Relaxed structures: P-4m2 InGaAs2(100) [zincblende (110)] on P4/nmm LaCuOS(102)

2 cells of InGaAs2(100) on 1 of LaCuOS(102), with [010] along [010]; the film is strained by −2.2% and −4.0% in the plane and +2.1% along its normal. The learned potential PET-MAD placed the film on the substrate, for up to three pairs of terminations. DFT then relaxed up to 6 Å on each side of the interface, with the rest of the substrate held and the rest of the film rigid, and the same atoms of each slab alone.

The interface (24 As, 14 Cu, 12 Ga, 12 In, 14 La, 14 O and 14 S atoms), relaxed in r2SCAN+rVV10:
104
Lattice="3.9645 0 0 0 11.5979 0 0 0 57.6" pbc="T T F"
O 0 1.165 6.53
Cu 0.004 7.125 7.11
S 0.002 9.42 7.129
La 3.963 3.402 7.213
La 1.979 0.236 7.315
S 1.986 5.981 7.389
O 1.982 2.492 7.996
Cu 1.983 8.502 8.113
O 0 3.828 9.458
Cu 0.002 9.699 9.476
S 0.006 0.429 9.977
La 3.962 6.136 10.054
La 1.981 2.91 10.355
S 1.986 8.666 10.45
O 1.982 5.188 10.903
Cu 1.984 11.006 10.879
Cu 0 0.756 12.347
O 0 6.555 12.347
S 0 3.095 12.872
La 0 8.835 12.928
La 1.982 5.631 13.212
S 1.982 11.371 13.268
Cu 1.982 2.112 13.793
O 1.982 7.911 13.793
Cu 0 3.467 15.24
O 0 9.266 15.24
S 0 5.806 15.765
La 0 11.545 15.821
La 1.982 8.342 16.105
S 1.982 2.483 16.161
Cu 1.982 4.822 16.686
O 1.982 10.621 16.686
O 0 0.378 18.133
Cu 0 6.177 18.133
La 0 2.657 18.714
S 0 8.516 18.658
La 1.982 11.052 18.999
S 1.982 5.194 19.055
O 1.982 1.733 19.58
Cu 1.982 7.532 19.58
O 3.964 3.107 21.047
Cu 3.963 8.819 21.042
S 0 11.2 21.412
La 3.963 5.378 21.671
La 1.982 2.143 21.865
S 1.981 7.831 22.008
Cu 1.982 10.144 22.344
O 1.981 4.43 22.551
Cu 3.961 11.411 23.726
O 3.963 5.842 24.061
S 3.961 2.191 24.543
S 1.979 10.477 24.641
La 1.98 4.788 24.836
La 3.962 8.092 24.762
Cu 1.979 1.135 24.934
O 1.98 7.195 25.714
As 3.963 4.803 27.484
As 3.96 10.167 27.517
In 1.978 0.156 27.702
In 1.98 6.472 27.789
As 1.98 2.085 29.483
Ga 3.963 3.513 29.539
As 1.98 7.981 29.837
Ga 3.962 9.368 29.802
In 1.98 0.687 31.713
As 3.963 4.685 31.738
In 1.981 6.323 31.817
As 3.962 10.656 31.85
As 1.981 2.104 33.886
Ga 3.963 3.489 33.887
As 1.981 7.903 33.886
Ga 3.963 9.288 33.887
In 1.979 0.601 35.993
As 3.962 4.773 35.995
In 1.979 6.4 35.993
As 3.962 10.572 35.995
As 1.981 2.104 38.101
Ga 3.963 3.489 38.102
As 1.981 7.903 38.101
Ga 3.963 9.288 38.102
In 1.979 0.601 40.208
As 3.962 4.773 40.209
In 1.979 6.4 40.208
As 3.962 10.572 40.209
As 1.981 2.104 42.316
Ga 3.963 3.489 42.316
As 1.981 7.903 42.316
Ga 3.963 9.288 42.316
In 1.979 0.601 44.423
As 3.962 4.773 44.424
In 1.979 6.4 44.423
As 3.962 10.572 44.424
Ga 0.001 3.465 46.489
Ga 0.001 9.264 46.489
As 1.983 2.068 46.572
As 1.983 7.867 46.572
As 0.002 4.787 48.556
As 0.002 10.586 48.556
In 1.985 0.636 48.799
In 1.985 6.435 48.799
Ga 3.959 3.09 50.272
Ga 3.959 8.889 50.272
As 1.978 1.979 51.089
As 1.978 7.778 51.089

The strained slab of P-4m2 InGaAs2(100) [zincblende (110)] alone (24 As, 12 Ga and 12 In atoms), relaxed in r2SCAN+rVV10:
48
Lattice="3.9645 0 0 0 11.5979 0 0 0 38.4" pbc="T T F"
As 3.96 4.514 7.322
As 3.96 10.313 7.322
In 1.978 0.177 7.969
In 1.978 5.976 7.97
Ga 3.962 3.515 9.579
Ga 3.962 9.314 9.579
As 1.98 2.108 9.657
As 1.98 7.907 9.657
As 3.963 4.741 11.744
As 3.963 10.54 11.744
In 1.981 0.586 11.776
In 1.981 6.385 11.776
As 1.981 2.107 13.867
Ga 3.963 3.492 13.868
As 1.981 7.905 13.867
Ga 3.963 9.291 13.868
In 1.979 0.603 15.975
As 3.962 4.776 15.976
In 1.979 6.402 15.975
As 3.962 10.575 15.976
As 1.981 2.107 18.082
Ga 3.963 3.492 18.083
As 1.981 7.905 18.082
Ga 3.963 9.291 18.083
In 1.979 0.603 20.189
As 3.962 4.776 20.191
In 1.979 6.402 20.189
As 3.962 10.575 20.191
As 1.981 2.107 22.297
Ga 3.963 3.492 22.298
As 1.981 7.905 22.297
Ga 3.963 9.291 22.298
In 1.979 0.603 24.404
As 3.962 4.776 24.405
In 1.979 6.402 24.404
As 3.962 10.575 24.405
Ga 0.001 3.468 26.47
Ga 0.001 9.267 26.47
As 1.984 2.071 26.553
As 1.984 7.869 26.553
As 0.002 4.79 28.538
As 0.002 10.589 28.538
In 1.985 0.639 28.78
In 1.985 6.438 28.78
Ga 3.959 3.093 30.253
Ga 3.959 8.892 30.253
As 1.978 1.982 31.07
As 1.978 7.78 31.07

The interface (24 As, 14 Cu, 12 Ga, 12 In, 14 La, 14 O and 14 S atoms), relaxed in r2SCAN+rVV10:
104
Lattice="3.9645 0 0 0 11.5979 0 0 0 57.6" pbc="T T F"
O 0 1.165 6.575
Cu 0.004 7.125 7.155
S 0.002 9.42 7.174
La 3.963 3.402 7.258
La 1.979 0.236 7.359
S 1.986 5.981 7.433
O 1.982 2.492 8.041
Cu 1.983 8.502 8.158
O 0 3.828 9.503
Cu 0.002 9.699 9.521
S 0.006 0.429 10.022
La 3.962 6.136 10.099
La 1.981 2.91 10.399
S 1.986 8.666 10.495
O 1.982 5.188 10.948
Cu 1.984 11.006 10.923
Cu 0 0.756 12.391
O 0 6.555 12.391
S 0 3.095 12.916
La 0 8.835 12.972
La 1.982 5.631 13.257
S 1.982 11.371 13.312
Cu 1.982 2.112 13.838
O 1.982 7.911 13.838
Cu 0 3.467 15.284
O 0 9.266 15.284
S 0 5.806 15.81
La 0 11.545 15.865
La 1.982 8.342 16.15
S 1.982 2.483 16.206
Cu 1.982 4.822 16.731
O 1.982 10.621 16.731
O 0 0.378 18.178
Cu 0 6.177 18.178
S 0 8.516 18.703
La 0 2.657 18.759
La 1.982 11.052 19.043
S 1.982 5.194 19.099
O 1.982 1.733 19.624
Cu 1.982 7.532 19.624
O 0.001 3.122 21.089
Cu 0.002 8.819 21.099
S 0.001 11.202 21.458
La 0.002 5.393 21.724
La 1.983 2.143 21.915
S 1.984 7.807 22.043
Cu 1.984 10.13 22.36
O 1.984 4.441 22.611
Cu 0.004 11.4 23.796
O 0.003 5.884 24.142
S 0.003 2.192 24.562
S 1.986 10.417 24.652
Cu 1.985 1.111 24.928
La 1.986 4.761 24.881
La 0.004 8.112 24.893
O 1.987 7.236 25.962
As 0.006 10.604 27.386
As 0.005 4.969 27.471
Ga 1.988 6.422 27.725
Ga 1.989 0.149 28.117
In 0.007 3.543 29.622
In 0.007 9.362 29.711
As 1.99 1.889 29.789
As 1.989 7.723 29.788
As 0.008 4.99 31.81
Ga 1.99 0.613 31.894
Ga 1.99 6.389 31.86
As 0.008 10.827 31.854
As 1.99 1.891 33.962
In 0.007 3.518 33.961
As 1.99 7.69 33.962
In 0.007 9.317 33.961
Ga 1.99 0.607 36.069
As 0.008 5.021 36.069
Ga 1.99 6.406 36.069
As 0.008 10.82 36.069
As 1.99 1.891 38.177
In 0.007 3.518 38.176
As 1.99 7.69 38.177
In 0.007 9.317 38.176
Ga 1.99 0.607 40.284
As 0.008 5.021 40.283
Ga 1.99 6.406 40.284
As 0.008 10.82 40.283
As 1.99 1.891 42.392
In 0.007 3.518 42.391
As 1.99 7.69 42.392
In 0.007 9.317 42.391
Ga 1.99 0.607 44.499
As 0.008 5.021 44.498
Ga 1.99 6.406 44.499
As 0.008 10.82 44.498
As 1.992 1.86 46.618
In 0.009 3.502 46.584
As 1.992 7.659 46.618
In 0.009 9.301 46.584
As 0.013 5.022 48.702
As 0.013 10.821 48.702
Ga 1.996 0.622 48.78
Ga 1.996 6.421 48.78
In 0.004 3.088 50.383
In 0.004 8.887 50.383
As 1.987 1.626 51.039
As 1.987 7.425 51.039

The strained slab of P-4m2 InGaAs2(100) [zincblende (110)] alone (24 As, 12 Ga and 12 In atoms), relaxed in r2SCAN+rVV10:
48
Lattice="3.9645 0 0 0 11.5979 0 0 0 38.4" pbc="T T F"
As 0.012 4.904 7.326
As 0.012 10.703 7.326
Ga 1.994 0.213 8.153
Ga 1.994 6.012 8.153
In 0.013 3.564 9.614
In 0.013 9.363 9.614
As 1.995 1.922 9.861
As 1.995 7.721 9.861
As 0.013 4.997 11.835
As 0.013 10.796 11.835
Ga 1.995 0.595 11.933
Ga 1.995 6.394 11.933
As 1.995 1.9 13.995
In 0.012 3.527 13.993
As 1.995 7.699 13.995
In 0.012 9.326 13.993
Ga 1.996 0.616 16.102
As 0.014 5.03 16.101
Ga 1.996 6.415 16.102
As 0.014 10.829 16.101
As 1.995 1.9 18.209
In 0.012 3.527 18.208
As 1.995 7.699 18.209
In 0.012 9.326 18.208
Ga 1.996 0.616 20.317
As 0.014 5.03 20.316
Ga 1.996 6.415 20.317
As 0.014 10.829 20.316
As 1.995 1.9 22.424
In 0.012 3.527 22.423
As 1.995 7.699 22.424
In 0.012 9.326 22.423
Ga 1.996 0.616 24.531
As 0.014 5.03 24.531
Ga 1.996 6.415 24.531
As 0.014 10.829 24.531
In 0.014 3.511 26.616
In 0.014 9.31 26.616
As 1.997 1.87 26.651
As 1.997 7.669 26.651
As 0.018 5.032 28.735
As 0.018 10.83 28.735
Ga 2.001 0.631 28.812
Ga 2.001 6.43 28.812
In 0.009 3.097 30.416
In 0.009 8.896 30.416
As 1.993 1.636 31.072
As 1.993 7.435 31.072
